Relaxed crystal structures

GdBiTe3 (R-3m), relaxed in r2SCAN+rVV10:
{"group": "R-3m", "cell": {"a": 4.404, "c": 63.092}, "sites": [["Gd", "6c", 0, 0, 0.0514], ["Bi", "6c", 0, 0, 0.4494], ["Te", "6c", 0, 0, 0.3597], ["Te", "6c", 0, 0, 0.7498], ["Te", "6c", 0, 0, 0.1427]]}
